Relaxed structures: CuIn2PSe2

Hydrostatic pressure was applied to CuIn2PSe2. The atoms and the lattice relaxed at each pressure.

CuIn2PSe2 (I-4m2), relaxed in PBEsol (GPAW):
{"group": "I-4m2", "cell": {"a": 4.126, "c": 17.285}, "sites": [["Cu", "2a", 0, 0, 0], ["In", "4e", 0, 0, 0.3352], ["P", "2c", 0, 0.5, 0.25], ["Se", "4f", 0, 0.5, 0.5716]]}

CuIn2PSe2 (I-4m2), relaxed in BLYP+SOC (our DFT code):
{"group": "I-4m2", "cell": {"a": 4.281, "c": 17.983}, "sites": [["Cu", "2a", 0, 0, 0], ["In", "4e", 0, 0, 0.3344], ["P", "2c", 0, 0.5, 0.25], ["Se", "4f", 0, 0.5, 0.5733]]}

CuIn2PSe2 (I-4m2), relaxed in revTPSS (VASP):
{"group": "I-4m2", "cell": {"a": 4.158, "c": 17.386}, "sites": [["Cu", "2a", 0, 0, 0], ["In", "4e", 0, 0, 0.3353], ["P", "2c", 0, 0.5, 0.25], ["Se", "4f", 0, 0.5, 0.5717]]}

CuIn2PSe2 (I-4m2), relaxed in SCAN+rVV10 (VASP):
{"group": "I-4m2", "cell": {"a": 4.126, "c": 17.294}, "sites": [["Cu", "2a", 0, 0, 0], ["In", "4e", 0, 0, 0.3352], ["P", "2c", 0, 0.5, 0.25], ["Se", "4f", 0, 0.5, 0.5721]]}

CuIn2PSe2 (I-4m2), relaxed in sX-LDA (VASP):
{"group": "I-4m2", "cell": {"a": 4.121, "c": 17.34}, "sites": [["Cu", "2a", 0, 0, 0], ["In", "4e", 0, 0, 0.3346], ["P", "2c", 0, 0.5, 0.25], ["Se", "4f", 0, 0.5, 0.5754]]}

CuIn2PSe2 (I-4m2), relaxed in WC (SIESTA):
{"group": "I-4m2", "cell": {"a": 4.171, "c": 17.355}, "sites": [["Cu", "2a", 0, 0, 0], ["In", "4e", 0, 0, 0.3352], ["P", "2c", 0, 0.5, 0.25], ["Se", "4f", 0, 0.5, 0.5715]]}

CuIn2PSe2 (I-4m2), at 2 GPa, relaxed in r2SCAN (our DFT code):
{"group": "I-4m2", "cell": {"a": 4.111, "c": 17.222}, "sites": [["Cu", "2a", 0, 0, 0], ["In", "4e", 0, 0, 0.3352], ["P", "2c", 0, 0.5, 0.25], ["Se", "4f", 0, 0.5, 0.5721]]}

CuIn2PSe2 (I-4m2), at 2 GPa, relaxed in PBEsol (GPAW):
{"group": "I-4m2", "cell": {"a": 4.088, "c": 17.106}, "sites": [["Cu", "2a", 0, 0, 0], ["In", "4e", 0, 0, 0.3353], ["P", "2c", 0, 0.5, 0.25], ["Se", "4f", 0, 0.5, 0.5713]]}

CuIn2PSe2 (I-4m2), at 2 GPa, relaxed in BLYP+SOC (our DFT code):
{"group": "I-4m2", "cell": {"a": 4.226, "c": 17.731}, "sites": [["Cu", "2a", 0, 0, 0], ["In", "4e", 0, 0, 0.3346], ["P", "2c", 0, 0.5, 0.25], ["Se", "4f", 0, 0.5, 0.5728]]}

CuIn2PSe2 (I-4m2), at 2 GPa, relaxed in revTPSS (VASP):
{"group": "I-4m2", "cell": {"a": 4.118, "c": 17.188}, "sites": [["Cu", "2a", 0, 0, 0], ["In", "4e", 0, 0, 0.3355], ["P", "2c", 0, 0.5, 0.25], ["Se", "4f", 0, 0.5, 0.5713]]}

CuIn2PSe2 (I-4m2), at 2 GPa, relaxed in SCAN+rVV10 (VASP):
{"group": "I-4m2", "cell": {"a": 4.084, "c": 17.16}, "sites": [["Cu", "2a", 0, 0, 0], ["In", "4e", 0, 0, 0.3353], ["P", "2c", 0, 0.5, 0.25], ["Se", "4f", 0, 0.5, 0.5718]]}

CuIn2PSe2 (I-4m2), at 2 GPa, relaxed in HSE06 (VASP):
{"group": "I-4m2", "cell": {"a": 4.113, "c": 17.307}, "sites": [["Cu", "2a", 0, 0, 0], ["In", "4e", 0, 0, 0.3346], ["P", "2c", 0, 0.5, 0.25], ["Se", "4f", 0, 0.5, 0.5742]]}

CuIn2PSe2 (I-4m2), at 2 GPa, relaxed in WC (SIESTA):
{"group": "I-4m2", "cell": {"a": 4.134, "c": 17.162}, "sites": [["Cu", "2a", 0, 0, 0], ["In", "4e", 0, 0, 0.3353], ["P", "2c", 0, 0.5, 0.25], ["Se", "4f", 0, 0.5, 0.5712]]}

CuIn2PSe2 (I-4m2), at 4 GPa, relaxed in r2SCAN (our DFT code):
{"group": "I-4m2", "cell": {"a": 4.078, "c": 17.059}, "sites": [["Cu", "2a", 0, 0, 0], ["In", "4e", 0, 0, 0.3353], ["P", "2c", 0, 0.5, 0.25], ["Se", "4f", 0, 0.5, 0.5718]]}

CuIn2PSe2 (I-4m2), at 4 GPa, relaxed in PBEsol (GPAW):
{"group": "I-4m2", "cell": {"a": 4.056, "c": 16.946}, "sites": [["Cu", "2a", 0, 0, 0], ["In", "4e", 0, 0, 0.3354], ["P", "2c", 0, 0.5, 0.25], ["Se", "4f", 0, 0.5, 0.571]]}

CuIn2PSe2 (I-4m2), at 4 GPa, relaxed in BLYP+SOC (our DFT code):
{"group": "I-4m2", "cell": {"a": 4.18, "c": 17.52}, "sites": [["Cu", "2a", 0, 0, 0], ["In", "4e", 0, 0, 0.3347], ["P", "2c", 0, 0.5, 0.25], ["Se", "4f", 0, 0.5, 0.5723]]}

CuIn2PSe2 (I-4m2), at 4 GPa, relaxed in revTPSS (VASP):
{"group": "I-4m2", "cell": {"a": 4.084, "c": 17.006}, "sites": [["Cu", "2a", 0, 0, 0], ["In", "4e", 0, 0, 0.3356], ["P", "2c", 0, 0.5, 0.25], ["Se", "4f", 0, 0.5, 0.571]]}

CuIn2PSe2 (I-4m2), at 4 GPa, relaxed in SCAN+rVV10 (VASP):
{"group": "I-4m2", "cell": {"a": 4.049, "c": 17.027}, "sites": [["Cu", "2a", 0, 0, 0], ["In", "4e", 0, 0, 0.3353], ["P", "2c", 0, 0.5, 0.25], ["Se", "4f", 0, 0.5, 0.5715]]}

CuIn2PSe2 (I-4m2), at 4 GPa, relaxed in HSE06 (VASP):
{"group": "I-4m2", "cell": {"a": 4.078, "c": 17.121}, "sites": [["Cu", "2a", 0, 0, 0], ["In", "4e", 0, 0, 0.3348], ["P", "2c", 0, 0.5, 0.25], ["Se", "4f", 0, 0.5, 0.5736]]}

CuIn2PSe2 (I-4m2), at 4 GPa, relaxed in WC (SIESTA):
{"group": "I-4m2", "cell": {"a": 4.1, "c": 16.987}, "sites": [["Cu", "2a", 0, 0, 0], ["In", "4e", 0, 0, 0.3354], ["P", "2c", 0, 0.5, 0.25], ["Se", "4f", 0, 0.5, 0.571]]}

CuIn2PSe2 (I-4m2), at 8 GPa, relaxed in r2SCAN (our DFT code):
{"group": "I-4m2", "cell": {"a": 4.021, "c": 16.784}, "sites": [["Cu", "2a", 0, 0, 0], ["In", "4e", 0, 0, 0.3355], ["P", "2c", 0, 0.5, 0.25], ["Se", "4f", 0, 0.5, 0.5712]]}

CuIn2PSe2 (I-4m2), at 8 GPa, relaxed in PBEsol (GPAW):
{"group": "I-4m2", "cell": {"a": 4.001, "c": 16.668}, "sites": [["Cu", "2a", 0, 0, 0], ["In", "4e", 0, 0, 0.3355], ["P", "2c", 0, 0.5, 0.25], ["Se", "4f", 0, 0.5, 0.5706]]}

CuIn2PSe2 (I-4m2), at 8 GPa, relaxed in BLYP+SOC (our DFT code):
{"group": "I-4m2", "cell": {"a": 4.107, "c": 17.176}, "sites": [["Cu", "2a", 0, 0, 0], ["In", "4e", 0, 0, 0.3349], ["P", "2c", 0, 0.5, 0.25], ["Se", "4f", 0, 0.5, 0.5717]]}

CuIn2PSe2 (I-4m2), at 8 GPa, relaxed in revTPSS (VASP):
{"group": "I-4m2", "cell": {"a": 4.029, "c": 16.695}, "sites": [["Cu", "2a", 0, 0, 0], ["In", "4e", 0, 0, 0.3357], ["P", "2c", 0, 0.5, 0.25], ["Se", "4f", 0, 0.5, 0.5704]]}

CuIn2PSe2 (I-4m2), at 8 GPa, relaxed in SCAN+rVV10 (VASP):
{"group": "I-4m2", "cell": {"a": 3.999, "c": 16.736}, "sites": [["Cu", "2a", 0, 0, 0], ["In", "4e", 0, 0, 0.3356], ["P", "2c", 0, 0.5, 0.25], ["Se", "4f", 0, 0.5, 0.5708]]}

CuIn2PSe2 (I-4m2), at 8 GPa, relaxed in HSE06 (VASP):
{"group": "I-4m2", "cell": {"a": 4.021, "c": 16.825}, "sites": [["Cu", "2a", 0, 0, 0], ["In", "4e", 0, 0, 0.3351], ["P", "2c", 0, 0.5, 0.25], ["Se", "4f", 0, 0.5, 0.5728]]}

CuIn2PSe2 (I-4m2), at 8 GPa, relaxed in sX-LDA (VASP):
{"group": "I-4m2", "cell": {"a": 4.006, "c": 16.665}, "sites": [["Cu", "2a", 0, 0, 0], ["In", "4e", 0, 0, 0.3355], ["P", "2c", 0, 0.5, 0.25], ["Se", "4f", 0, 0.5, 0.573]]}

CuIn2PSe2 (I-4m2), at 8 GPa, relaxed in WC (SIESTA):
{"group": "I-4m2", "cell": {"a": 4.046, "c": 16.68}, "sites": [["Cu", "2a", 0, 0, 0], ["In", "4e", 0, 0, 0.3354], ["P", "2c", 0, 0.5, 0.25], ["Se", "4f", 0, 0.5, 0.5706]]}
